Relaxed structures from a DFT study of W(NtBu)2(NMe2)2 adsorbed on bare cubic TaN(100), distorted

They can include metastable forms and reference structures, such as a clean host or a free molecule. Learned potentials proposed many of the starting structures, and made any amorphous part.

A slab (C12H30N52Ta48W), relaxed in r2SCAN+rVV10 with the first 32 atoms held:
143
Lattice="12.4087 0 0 0 12.4087 0 0 0 29" pbc="T T F"
N 0 0 5
N 3.102 0 5
N 6.204 0 5
N 9.306 0 5
Ta 1.551 1.551 5
Ta 4.653 1.551 5
Ta 7.755 1.551 5
Ta 10.858 1.551 5
N 0 3.102 5
N 3.102 3.102 5
N 6.204 3.102 5
N 9.306 3.102 5
Ta 1.551 4.653 5
Ta 4.653 4.653 5
Ta 7.755 4.653 5
Ta 10.858 4.653 5
N 0 6.204 5
N 3.102 6.204 5
N 6.204 6.204 5
N 9.306 6.204 5
Ta 1.551 7.755 5
Ta 4.653 7.755 5
Ta 7.755 7.755 5
Ta 10.858 7.755 5
N 0 9.306 5
N 3.102 9.306 5
N 6.204 9.306 5
N 9.306 9.306 5
Ta 1.551 10.858 5
Ta 4.653 10.858 5
Ta 7.755 10.858 5
Ta 10.858 10.858 5
N 7.794 1.613 7.046
N 10.857 1.369 7.14
N 1.603 1.757 7.097
Ta 9.486 3.119 7.088
N 1.586 4.482 7.103
N 7.785 4.456 7.133
N 4.609 4.818 7.106
N 10.859 4.84 7.149
Ta 9.163 6.192 7.113
N 4.596 7.538 7.086
N 10.796 7.669 7.132
N 1.591 7.94 7.083
N 7.786 7.927 7.124
Ta 3.326 9.299 7.147
Ta 9.358 9.459 7.141
N 1.589 10.672 7.092
N 4.635 11.026 7.119
N 10.972 11.013 7.118
Ta 9.226 12.278 7.138
Ta 0.193 0.016 7.201
Ta 2.934 0.007 7.158
N 4.626 1.384 7.188
Ta 3.331 3.079 7.154
Ta 6.056 3.067 7.165
Ta 12.329 3.102 7.229
Ta 0.14 6.222 7.192
Ta 2.879 6.211 7.161
Ta 6.29 6.19 7.216
Ta 6.028 9.304 7.181
N 7.637 10.751 7.165
Ta 12.337 9.306 7.262
Ta 6.234 12.391 7.41
Ta 1.466 1.623 9.21
Ta 7.804 1.556 9.233
Ta 11.025 1.649 9.237
Ta 10.995 4.532 9.241
Ta 1.437 4.577 9.217
Ta 4.794 4.757 9.217
Ta 7.633 4.81 9.236
Ta 4.756 7.641 9.209
Ta 7.622 7.637 9.219
Ta 1.385 7.799 9.203
Ta 10.936 7.863 9.222
Ta 1.42 10.796 9.209
Ta 10.941 10.761 9.225
N 3.045 -0.001 9.344
N 9.389 0.011 9.329
N 3.143 3.104 9.314
N 9.356 3.128 9.339
N 3.052 9.229 9.281
N 6.243 3.138 9.432
N 3.051 6.183 9.367
N 9.307 6.207 9.354
N 6.242 9.261 9.443
N 9.272 9.311 9.351
Ta 4.853 1.336 9.509
Ta 4.659 10.837 9.471
Ta 7.568 11.016 9.522
N 12.393 0.002 9.561
N 12.346 6.202 9.552
N 12.407 9.3 9.848
N 0.047 3.103 9.916
N 6.206 6.204 9.969
N 6.87 0.637 10.606
H 3.44 8.051 11.228
H 1.947 10.076 11.546
N 4.573 10.646 11.606
H 2.682 0.366 11.748
N 4.52 1.383 11.69
N 7.675 10.78 11.708
H 2.557 2.138 11.942
H 4.537 3.488 11.946
H 6.784 8.885 11.879
W 5.846 12.04 11.907
H 8.914 0.074 11.956
H 6.138 2.709 12.014
H 5.082 8.017 11.966
H 8.561 8.878 11.986
H 9.777 10.925 11.961
C 4.029 8.269 12.123
C 3.152 1.243 12.188
C 5.091 2.598 12.289
C 7.646 9.426 12.258
C 8.857 11.445 12.277
C 3.855 9.738 12.54
C 2.366 10.09 12.557
H 3.657 7.599 12.902
H 2.202 11.074 12.996
H 1.8 9.353 13.134
H 3.148 1.135 13.28
H 5.014 2.552 13.38
H 7.588 9.456 13.353
H 8.814 11.414 13.37
N 6.174 12.388 13.633
H 5.414 9.574 14.043
C 4.362 9.854 13.978
H 4.264 10.875 14.339
H 8.48 1.112 14.426
H 7.208 2.337 14.408
H 3.783 9.189 14.623
C 7.584 1.463 14.941
C 6.52 0.357 14.976
H 4.868 1.756 15.24
H 7.96 11.153 15.255
C 5.278 0.869 15.724
C 7.071 11.553 15.744
H 4.501 0.104 15.755
H 6.324 10.761 15.802
H 7.861 1.765 15.954
H 5.54 1.133 16.752
H 7.344 11.844 16.761

A slab (C12H30N52Ta48W), relaxed in r2SCAN+rVV10 with the first 32 atoms held:
143
Lattice="12.4087 0 0 0 12.4087 0 0 0 29" pbc="T T F"
N 0 0 5
N 3.102 0 5
N 6.204 0 5
N 9.306 0 5
Ta 1.551 1.551 5
Ta 4.653 1.551 5
Ta 7.755 1.551 5
Ta 10.858 1.551 5
N 0 3.102 5
N 3.102 3.102 5
N 6.204 3.102 5
N 9.306 3.102 5
Ta 1.551 4.653 5
Ta 4.653 4.653 5
Ta 7.755 4.653 5
Ta 10.858 4.653 5
N 0 6.204 5
N 3.102 6.204 5
N 6.204 6.204 5
N 9.306 6.204 5
Ta 1.551 7.755 5
Ta 4.653 7.755 5
Ta 7.755 7.755 5
Ta 10.858 7.755 5
N 0 9.306 5
N 3.102 9.306 5
N 6.204 9.306 5
N 9.306 9.306 5
Ta 1.551 10.858 5
Ta 4.653 10.858 5
Ta 7.755 10.858 5
Ta 10.858 10.858 5
N 1.583 7.958 7.042
N 4.6 1.387 7.102
N 10.797 1.363 7.093
N 1.599 1.724 7.111
N 7.777 1.731 7.13
Ta 9.498 3.112 7.132
Ta 12.268 3.086 7.141
N 7.771 4.481 7.132
N 4.607 4.842 7.084
Ta 0.168 6.201 7.138
Ta 2.874 6.201 7.138
Ta 9.188 6.187 7.127
N 4.574 7.579 7.101
N 10.849 7.575 7.07
N 7.791 7.91 7.14
N 1.525 10.662 7.139
N 7.748 10.653 7.125
N 4.632 11.024 7.098
N 10.846 10.996 7.104
Ta 2.919 12.38 7.135
Ta 9.133 12.376 7.143
Ta 3.271 3.123 7.16
Ta 6.061 3.11 7.198
N 1.543 4.477 7.196
N 10.887 4.799 7.151
Ta 6.276 6.207 7.206
Ta 3.273 9.324 7.167
Ta 6.056 9.282 7.189
Ta 9.478 9.289 7.151
Ta 0.087 12.396 7.21
Ta 6.285 12.407 7.209
Ta 12.259 9.252 7.294
Ta 1.441 1.418 9.211
Ta 7.64 1.438 9.223
Ta 10.97 1.411 9.198
Ta 4.789 1.457 9.212
Ta 4.745 4.693 9.197
Ta 7.58 4.762 9.228
Ta 4.765 7.696 9.211
Ta 7.58 7.651 9.232
Ta 4.769 10.914 9.218
Ta 7.659 10.943 9.228
Ta 10.977 10.942 9.241
N 3.134 3.085 9.3
N 9.327 3.091 9.302
N 3.123 6.184 9.348
Ta 1.43 7.577 9.302
Ta 10.84 7.89 9.326
N 3.117 9.281 9.319
Ta 1.433 10.95 9.252
N 12.407 3.082 9.396
N 9.246 6.192 9.351
N 12.234 6.155 9.379
N 9.273 9.341 9.359
N 3.097 12.402 9.425
N 9.293 0.001 9.457
N 0.082 9.322 9.528
N 6.245 3.079 9.554
Ta 10.827 4.644 9.598
N 6.226 9.31 9.571
Ta 1.513 4.697 9.662
N 6.153 6.204 9.937
N 6.201 12.392 9.897
N 0.008 12.404 9.972
H 2.795 2.131 11.454
H 4.308 3.933 11.503
N 10.945 4.813 11.519
N 10.9 7.882 11.509
N 1.619 4.619 11.647
W 0.231 6.029 11.553
H 10.712 10.004 11.637
H 8.587 3.441 11.677
H 10.586 2.095 11.822
H 9.25 6.595 11.761
H 8.846 8.332 11.828
H 12.355 9.367 11.925
H 3 7.136 12.065
C 9.596 7.566 12.099
C 11.299 9.167 12.083
C 2.401 2.396 12.439
H 1.387 2.007 12.533
C 3.931 4.337 12.454
H 4.064 5.416 12.466
H 12.066 2.699 12.583
C 2.463 3.918 12.64
C 8.876 3.97 12.588
H 8.4 4.953 12.598
C 10.984 2.66 12.676
C 10.403 4.075 12.681
H 2.578 8.613 12.941
N 1.099 7.121 12.959
C 2.495 7.516 12.954
H 3.022 1.893 13.187
H 4.561 3.899 13.233
H 9.647 7.562 13.196
H 11.076 9.214 13.153
H 8.491 3.403 13.44
H 10.715 2.111 13.583
H 3.029 7.156 13.847
C 10.76 4.779 13.991
C 2.037 4.207 14.082
H 11.831 4.974 14.057
H 10.23 5.728 14.07
H 11.784 7.429 14.119
C 0.446 7.62 14.149
H 1.049 3.788 14.276
H 2.008 5.274 14.288
H 0.611 8.698 14.283
H 2.737 3.734 14.775
H 10.477 4.159 14.845
H 0.848 7.116 15.041

The free adsorbate (C12H30N4W), relaxed in r2SCAN+rVV10:
47
C12H30N4W
W 0.258 0.26 -0.666
C 1.474 -0.123 2.965
C 1.026 1.167 2.27
C 2.109 2.243 2.423
C -0.289 1.663 2.88
N 0.831 0.915 0.87
H 2.396 -0.493 2.513
H 0.707 -0.891 2.86
H 1.653 0.054 4.028
H 1.804 3.161 1.918
H 2.283 2.467 3.478
H 3.046 1.901 1.982
H -1.065 0.904 2.767
H -0.622 2.571 2.374
H -0.164 1.882 3.944
C -3.257 -1.536 -0.282
C -1.826 -2.056 -0.104
C -1.555 -2.34 1.376
C -1.629 -3.337 -0.924
N -0.913 -1.061 -0.591
H -3.394 -0.613 0.283
H -3.456 -1.327 -1.335
H -3.981 -2.275 0.069
H -0.532 -2.697 1.509
H -1.68 -1.428 1.962
H -2.243 -3.098 1.758
H -1.813 -3.14 -1.982
H -2.317 -4.117 -0.59
H -0.607 -3.702 -0.813
C -1.649 1.562 -2.619
N -0.612 1.741 -1.62
C -0.294 3.142 -1.424
H -1.327 1.945 -3.597
H -1.899 0.509 -2.727
H -2.56 2.109 -2.335
H 0.093 3.594 -2.347
H 0.455 3.258 -0.643
H -1.191 3.707 -1.133
C 3.168 0.105 -1.467
N 1.827 -0.424 -1.63
C 1.792 -1.513 -2.587
H 3.179 0.896 -0.72
H 3.549 0.515 -2.412
H 3.862 -0.686 -1.148
H 0.786 -1.922 -2.664
H 2.473 -2.32 -2.282
H 2.108 -1.175 -3.583

A slab (C12H30N52Ta48W), relaxed in rev-vdW-DF2 with the first 32 atoms held:
143
Lattice="12.4534 0 0 0 12.4534 0 0 0 29.1044" pbc="T T F"
N 0 0 5.018
N 3.113 0 5.018
N 6.226 0 5.018
N 9.339 0 5.018
Ta 1.557 1.557 5.018
Ta 4.67 1.557 5.018
Ta 7.783 1.557 5.018
Ta 10.897 1.557 5.018
N 0 3.113 5.018
N 3.113 3.113 5.018
N 6.226 3.113 5.018
N 9.339 3.113 5.018
Ta 1.557 4.67 5.018
Ta 4.67 4.67 5.018
Ta 7.783 4.67 5.018
Ta 10.897 4.67 5.018
N 0 6.226 5.018
N 3.113 6.226 5.018
N 6.226 6.226 5.018
N 9.339 6.226 5.018
Ta 1.557 7.783 5.018
Ta 4.67 7.783 5.018
Ta 7.783 7.783 5.018
Ta 10.897 7.783 5.018
N 0 9.339 5.018
N 3.113 9.339 5.018
N 6.226 9.339 5.018
N 9.339 9.339 5.018
Ta 1.557 10.897 5.018
Ta 4.67 10.897 5.018
Ta 7.783 10.897 5.018
Ta 10.897 10.897 5.018
N 10.899 1.375 7.15
N 1.577 1.737 7.141
N 7.795 1.712 7.081
Ta 9.529 3.112 7.145
N 7.826 4.488 7.149
N 4.652 4.838 7.137
N 4.671 7.596 7.114
N 10.878 7.633 7.144
N 1.561 7.95 7.141
N 7.791 7.955 7.145
N 1.587 10.707 7.135
N 4.648 11.045 7.137
N 10.886 11.077 7.14
Ta 2.989 0.001 7.19
N 4.653 1.411 7.196
Ta 3.299 3.106 7.177
Ta 6.092 3.094 7.209
Ta 12.348 3.118 7.24
N 1.585 4.499 7.172
N 10.873 4.833 7.151
Ta 0.101 6.218 7.238
Ta 2.956 6.231 7.186
Ta 9.198 6.232 7.186
Ta 3.299 9.321 7.168
Ta 12.334 9.344 7.225
Ta 6.1 9.367 7.242
Ta 9.478 9.362 7.179
N 7.773 10.748 7.197
Ta 0.127 12.449 7.247
Ta 9.161 12.433 7.189
Ta 6.342 6.217 7.251
Ta 6.279 12.43 7.337
Ta 1.499 1.508 9.242
Ta 4.753 4.714 9.242
Ta 4.727 7.743 9.238
Ta 1.461 10.94 9.238
Ta 10.959 10.874 9.239
Ta 7.848 1.597 9.257
Ta 11.024 1.569 9.253
N 3.161 3.08 9.346
Ta 1.45 4.727 9.284
Ta 10.987 4.685 9.267
Ta 7.703 4.786 9.266
Ta 1.423 7.684 9.259
Ta 7.716 7.691 9.254
Ta 10.968 7.735 9.257
N 3.037 9.258 9.321
N 9.407 0.001 9.406
N 9.399 3.154 9.392
N 9.334 9.359 9.376
N 3.073 12.439 9.43
Ta 4.863 1.35 9.519
N 6.25 3.151 9.482
N 3.079 6.21 9.472
N 9.35 6.22 9.502
N 6.278 9.295 9.495
Ta 4.639 10.828 9.49
Ta 7.609 11.049 9.524
N 0.009 9.32 9.614
N 0.045 3.116 9.661
N 12.424 12.446 9.713
N 6.208 6.231 9.801
N 12.419 6.212 9.84
N 6.851 0.603 10.571
H 3.513 8.044 11.276
H 1.959 10.012 11.566
N 4.591 10.672 11.64
N 4.549 1.391 11.722
N 7.722 10.833 11.734
H 2.709 0.354 11.828
H 6.86 8.912 11.902
W 5.873 12.075 11.938
H 8.932 0.116 11.99
H 2.572 2.14 11.986
H 6.183 2.718 12.043
H 4.574 3.506 11.978
H 5.166 8.059 12.032
H 8.646 8.943 12.046
H 9.831 11.019 11.986
C 3.183 1.249 12.244
C 4.099 8.287 12.18
C 5.128 2.606 12.323
C 7.709 9.478 12.298
C 8.893 11.521 12.308
C 3.881 9.757 12.584
C 2.377 10.07 12.585
H 3.729 7.602 12.959
H 2.182 11.069 12.996
H 1.829 9.332 13.193
H 3.195 1.161 13.347
H 5.051 2.564 13.422
H 7.627 9.514 13.4
H 8.853 11.482 13.409
N 6.207 12.431 13.669
C 4.375 9.902 14.03
H 5.441 9.653 14.111
H 8.516 1.168 14.437
H 7.213 2.379 14.416
H 4.238 10.93 14.384
H 3.806 9.221 14.682
C 6.561 0.379 15.009
C 7.609 1.508 14.957
H 4.873 1.755 15.275
H 8.046 11.246 15.299
H 4.544 0.088 15.811
C 5.311 0.875 15.765
C 7.143 11.634 15.789
H 6.409 10.82 15.859
H 7.889 1.825 15.973
H 5.578 1.155 16.796
H 7.414 11.944 16.81

A slab (C12H30N52Ta48W), relaxed in vdW-DF2 with the first 32 atoms held:
143
Lattice="12.7711 0 0 0 12.7711 0 0 0 29.8468" pbc="T T F"
N 0 0 5.146
N 3.193 0 5.146
N 6.385 0 5.146
N 9.578 0 5.146
Ta 1.596 1.596 5.146
Ta 4.789 1.596 5.146
Ta 7.981 1.596 5.146
Ta 11.175 1.596 5.146
N 0 3.193 5.146
N 3.193 3.193 5.146
N 6.385 3.193 5.146
N 9.578 3.193 5.146
Ta 1.596 4.789 5.146
Ta 4.789 4.789 5.146
Ta 7.981 4.789 5.146
Ta 11.175 4.789 5.146
N 0 6.385 5.146
N 3.193 6.385 5.146
N 6.385 6.385 5.146
N 9.578 6.385 5.146
Ta 1.596 7.981 5.146
Ta 4.789 7.981 5.146
Ta 7.981 7.981 5.146
Ta 11.175 7.981 5.146
N 0 9.578 5.146
N 3.193 9.578 5.146
N 6.385 9.578 5.146
N 9.578 9.578 5.146
Ta 1.596 11.175 5.146
Ta 4.789 11.175 5.146
Ta 7.981 11.175 5.146
Ta 11.175 11.175 5.146
N 8.027 1.626 7.25
N 1.659 1.816 7.313
Ta 9.744 3.26 7.295
N 1.651 4.627 7.328
N 4.736 4.947 7.326
Ta 9.464 6.34 7.322
N 4.729 7.768 7.295
N 8.021 8.139 7.34
N 1.657 8.175 7.302
N 1.643 11.009 7.313
N 11.321 11.311 7.346
N 4.775 11.355 7.349
Ta 0.213 0.036 7.405
Ta 3.02 0.021 7.379
N 4.772 1.42 7.41
N 11.159 1.447 7.355
Ta 3.449 3.159 7.372
Ta 6.228 3.152 7.38
N 7.993 4.591 7.372
N 11.2 4.989 7.404
Ta 0.162 6.413 7.405
Ta 2.943 6.399 7.373
N 11.109 7.926 7.354
Ta 3.44 9.584 7.371
Ta 6.195 9.585 7.395
Ta 9.601 9.78 7.352
N 7.834 11.104 7.371
Ta 9.534 12.593 7.354
Ta 12.715 3.208 7.481
Ta 6.461 6.361 7.465
Ta 12.724 9.574 7.508
Ta 6.399 12.76 7.702
Ta 8.024 1.593 9.544
Ta 1.488 1.701 9.504
Ta 11.368 1.72 9.537
Ta 1.463 4.682 9.534
Ta 4.96 4.925 9.518
Ta 4.927 7.849 9.484
Ta 7.835 7.85 9.501
Ta 1.407 8.077 9.522
Ta 11.278 8.125 9.529
Ta 11.296 11.046 9.54
Ta 1.436 11.075 9.515
N 3.15 0.012 9.607
N 9.648 0.021 9.565
N 3.211 3.202 9.561
N 9.655 3.204 9.585
Ta 11.342 4.636 9.568
Ta 7.845 4.988 9.557
N 3.176 6.368 9.585
N 9.553 6.402 9.6
N 3.137 9.52 9.55
N 9.572 9.585 9.605
N 6.439 3.248 9.698
N 6.429 9.546 9.729
N 12.759 0.003 9.799
Ta 4.979 1.388 9.835
N 12.71 6.39 9.795
Ta 4.813 11.195 9.842
Ta 7.783 11.335 9.861
N 0.053 3.188 10.278
N 6.387 6.399 10.305
N 12.767 9.57 10.25
N 7.106 0.696 10.974
H 3.701 8.461 11.686
H 2.066 10.527 11.985
N 4.737 11.051 12.034
N 4.693 1.494 12.081
N 7.925 11.129 12.105
H 2.819 0.497 12.163
H 9.225 0.044 12.346
H 4.713 3.622 12.327
H 6.998 9.227 12.29
W 6.064 12.461 12.322
H 2.719 2.26 12.387
H 6.316 2.853 12.399
H 8.768 9.19 12.431
H 10.052 11.241 12.352
C 3.307 1.358 12.609
C 5.271 2.739 12.677
H 5.185 8.374 12.674
C 4.137 8.675 12.664
C 7.861 9.756 12.68
C 9.148 11.781 12.673
C 3.973 10.176 13.02
C 2.471 10.557 12.999
H 3.605 8.053 13.39
H 2.314 11.557 13.405
H 1.886 9.849 13.593
H 3.322 1.231 13.699
H 5.195 2.706 13.767
H 7.781 9.803 13.773
H 9.112 11.756 13.765
N 6.429 0.076 14.061
C 4.465 10.345 14.48
H 5.517 10.074 14.577
H 8.765 1.273 14.771
H 7.48 2.488 14.774
H 4.344 11.372 14.82
H 3.881 9.691 15.133
C 7.882 1.624 15.308
C 6.817 0.495 15.402
H 5.131 1.881 15.678
H 8.3 11.671 15.696
C 5.572 1.018 16.179
C 7.409 12.061 16.19
H 4.811 0.24 16.258
H 8.19 1.948 16.306
H 6.679 11.255 16.271
H 5.859 1.32 17.19
H 7.69 12.374 17.2

A slab (C12H30N52Ta48W), relaxed in rev-vdW-DF2 with the first 32 atoms held:
143
Lattice="12.4534 0 0 0 12.4534 0 0 0 29.1044" pbc="T T F"
N 0 0 5.018
N 3.113 0 5.018
N 6.226 0 5.018
N 9.339 0 5.018
Ta 1.557 1.557 5.018
Ta 4.67 1.557 5.018
Ta 7.783 1.557 5.018
Ta 10.897 1.557 5.018
N 0 3.113 5.018
N 3.113 3.113 5.018
N 6.226 3.113 5.018
N 9.339 3.113 5.018
Ta 1.557 4.67 5.018
Ta 4.67 4.67 5.018
Ta 7.783 4.67 5.018
Ta 10.897 4.67 5.018
N 0 6.226 5.018
N 3.113 6.226 5.018
N 6.226 6.226 5.018
N 9.339 6.226 5.018
Ta 1.557 7.783 5.018
Ta 4.67 7.783 5.018
Ta 7.783 7.783 5.018
Ta 10.897 7.783 5.018
N 0 9.339 5.018
N 3.113 9.339 5.018
N 6.226 9.339 5.018
N 9.339 9.339 5.018
Ta 1.557 10.897 5.018
Ta 4.67 10.897 5.018
Ta 7.783 10.897 5.018
Ta 10.897 10.897 5.018
N 4.637 1.405 7.146
N 10.869 1.375 7.124
N 1.59 1.722 7.135
N 7.799 1.741 7.146
N 7.804 4.496 7.143
N 4.66 4.861 7.128
N 10.89 7.611 7.102
N 7.825 7.947 7.149
N 1.588 7.968 7.084
N 10.892 11.054 7.146
Ta 6.331 0.004 7.233
Ta 3.251 3.142 7.171
Ta 6.102 3.119 7.238
Ta 9.532 3.116 7.167
Ta 12.318 3.115 7.181
N 1.551 4.513 7.227
N 10.916 4.82 7.174
Ta 0.155 6.218 7.163
Ta 2.923 6.221 7.165
Ta 6.344 6.236 7.24
Ta 9.221 6.215 7.177
N 4.632 7.612 7.153
Ta 6.112 9.328 7.234
Ta 9.518 9.334 7.186
Ta 3.266 9.359 7.178
N 1.543 10.719 7.167
N 7.793 10.715 7.155
N 4.669 11.064 7.154
Ta 0.104 12.443 7.246
Ta 2.964 12.436 7.171
Ta 9.176 12.44 7.184
Ta 12.314 9.296 7.29
Ta 1.481 1.44 9.242
Ta 10.984 1.458 9.232
Ta 4.733 4.62 9.226
Ta 7.657 4.723 9.242
Ta 4.794 1.525 9.253
Ta 7.71 1.492 9.252
Ta 1.451 7.627 9.325
Ta 4.76 7.839 9.258
Ta 7.65 7.758 9.255
Ta 4.764 10.884 9.27
Ta 7.71 10.935 9.271
Ta 1.474 10.976 9.285
Ta 10.993 10.967 9.273
N 0.015 3.094 9.444
N 3.134 3.088 9.374
N 9.352 3.098 9.37
N 3.143 6.208 9.377
N 9.287 6.226 9.403
N 12.317 6.196 9.426
Ta 10.882 7.899 9.37
N 3.123 9.33 9.406
N 9.317 9.382 9.425
N 0.073 9.36 9.539
N 3.129 12.445 9.461
N 9.324 12.451 9.505
N 6.271 3.094 9.648
Ta 10.887 4.675 9.62
Ta 1.528 4.714 9.705
N 6.165 6.23 9.699
N 6.254 9.353 9.713
N 6.22 12.443 9.772
N 0 12.45 9.874
H 2.862 2.107 11.543
H 4.29 4.027 11.616
N 10.987 4.83 11.574
W 0.21 6.044 11.612
N 10.95 7.908 11.563
H 8.576 3.474 11.701
N 1.611 4.637 11.706
H 10.792 10.043 11.682
H 9.281 6.634 11.814
H 10.625 2.127 11.851
H 8.895 8.387 11.896
H 12.438 9.38 11.96
C 11.372 9.194 12.131
H 2.992 7.088 12.157
C 9.641 7.606 12.161
H 1.286 2.031 12.385
C 2.327 2.375 12.466
C 8.863 4.03 12.606
C 3.895 4.295 12.614
H 8.402 5.029 12.577
C 2.411 3.895 12.717
C 10.394 4.107 12.732
C 10.941 2.673 12.759
H 12.036 2.678 12.793
H 4.057 5.365 12.782
N 1.075 7.119 13.046
C 2.485 7.487 13.045
H 2.59 8.59 13.025
H 11.157 9.247 13.21
H 2.801 1.823 13.293
H 4.498 3.728 13.342
H 9.699 7.594 13.266
H 8.443 3.494 13.472
H 10.556 2.116 13.627
H 3.005 7.122 13.954
C 10.731 4.805 14.057
H 11.808 4.997 14.147
H 10.198 5.761 14.14
C 1.935 4.153 14.156
H 11.804 7.452 14.221
C 0.431 7.631 14.241
H 0.933 3.733 14.316
H 1.907 5.223 14.387
H 0.614 8.714 14.375
H 2.617 3.659 14.864
H 10.427 4.174 14.907
H 0.837 7.12 15.139

A slab (C12H30N52Ta48W), relaxed in vdW-DF2 with the first 32 atoms held:
143
Lattice="12.7711 0 0 0 12.7711 0 0 0 29.8468" pbc="T T F"
N 0 0 5.146
N 3.193 0 5.146
N 6.385 0 5.146
N 9.578 0 5.146
Ta 1.596 1.596 5.146
Ta 4.789 1.596 5.146
Ta 7.981 1.596 5.146
Ta 11.175 1.596 5.146
N 0 3.193 5.146
N 3.193 3.193 5.146
N 6.385 3.193 5.146
N 9.578 3.193 5.146
Ta 1.596 4.789 5.146
Ta 4.789 4.789 5.146
Ta 7.981 4.789 5.146
Ta 11.175 4.789 5.146
N 0 6.385 5.146
N 3.193 6.385 5.146
N 6.385 6.385 5.146
N 9.578 6.385 5.146
Ta 1.596 7.981 5.146
Ta 4.789 7.981 5.146
Ta 7.981 7.981 5.146
Ta 11.175 7.981 5.146
N 0 9.578 5.146
N 3.193 9.578 5.146
N 6.385 9.578 5.146
N 9.578 9.578 5.146
Ta 1.596 11.175 5.146
Ta 4.789 11.175 5.146
Ta 7.981 11.175 5.146
Ta 11.175 11.175 5.146
N 1.632 8.205 7.212
N 4.732 1.383 7.328
N 11.052 1.535 7.319
N 1.709 1.777 7.344
Ta 12.75 3.158 7.349
Ta 9.654 3.338 7.35
N 4.729 4.976 7.298
Ta 9.57 6.18 7.324
N 4.671 7.802 7.329
N 11.136 7.778 7.299
N 8.087 8.026 7.347
Ta 9.761 9.565 7.346
N 4.742 11.311 7.333
N 11.196 11.302 7.312
Ta 9.425 12.71 7.347
Ta 2.987 12.758 7.346
Ta 0.073 0.026 7.434
N 8.017 1.76 7.382
Ta 3.42 3.191 7.396
Ta 6.208 3.167 7.417
N 1.616 4.618 7.399
N 7.865 4.648 7.375
N 11.338 4.841 7.363
Ta 0.167 6.412 7.396
Ta 2.932 6.391 7.362
Ta 6.229 9.531 7.382
Ta 3.37 9.576 7.402
N 7.982 10.932 7.367
N 1.567 10.99 7.372
Ta 6.409 6.39 7.47
Ta 12.63 9.493 7.535
Ta 6.453 12.738 7.467
Ta 1.476 1.421 9.52
Ta 7.823 1.423 9.543
Ta 11.335 1.41 9.5
Ta 4.935 1.46 9.525
Ta 4.885 4.83 9.494
Ta 7.765 4.908 9.543
Ta 7.786 7.817 9.51
Ta 4.933 7.856 9.53
N 3.202 9.508 9.534
Ta 4.954 11.256 9.542
Ta 7.88 11.28 9.536
Ta 11.311 11.282 9.521
N 3.238 3.166 9.567
N 9.663 3.245 9.552
N 3.215 6.335 9.623
N 9.515 6.333 9.629
Ta 1.481 7.737 9.649
N 9.582 9.59 9.6
Ta 1.436 11.262 9.555
N 9.57 0.014 9.709
N 12.76 3.164 9.658
N 12.542 6.267 9.712
Ta 11.181 8.17 9.661
N 3.188 12.731 9.672
N 6.431 3.145 9.815
N 0.096 9.588 9.826
N 6.424 9.555 9.774
Ta 1.561 4.808 10.032
Ta 11.072 4.781 10.065
N 0.014 0.004 10.337
N 6.328 6.367 10.315
N 6.381 12.734 10.284
H 2.869 2.205 11.924
N 11.233 8.187 11.884
H 4.409 4.119 11.977
N 11.279 4.962 11.99
W 0.31 6.219 11.965
N 1.704 4.757 12.054
H 9.537 6.921 12.143
H 11.098 10.325 12.085
H 8.872 3.575 12.207
H 9.179 8.658 12.287
H 12.729 9.653 12.312
H 10.992 2.243 12.405
H 3.155 7.298 12.544
C 9.917 7.869 12.507
C 11.675 9.47 12.495
H 1.376 2.156 12.877
C 2.414 2.49 12.873
C 4.023 4.417 12.958
H 8.698 5.153 13.004
C 2.525 4.024 13.092
C 9.158 4.166 13.08
H 4.184 5.486 13.085
C 10.702 4.262 13.204
C 11.276 2.826 13.287
H 12.362 2.844 13.345
N 1.21 7.321 13.396
C 2.635 7.71 13.406
H 2.725 8.805 13.365
H 10.004 7.813 13.6
H 11.487 9.481 13.571
H 2.944 1.955 13.667
H 4.622 3.886 13.704
H 8.747 3.671 13.966
H 10.888 2.308 14.17
H 3.139 7.369 14.322
C 2.065 4.327 14.542
C 11.035 5.022 14.511
H 10.541 5.993 14.537
H 12.107 5.175 14.626
H 12.25 7.667 14.577
C 0.549 7.857 14.597
H 1.042 3.988 14.705
H 0.717 8.937 14.702
H 2.12 5.388 14.773
H 2.708 3.788 15.244
H 10.686 4.445 15.371
H 0.959 7.372 15.496
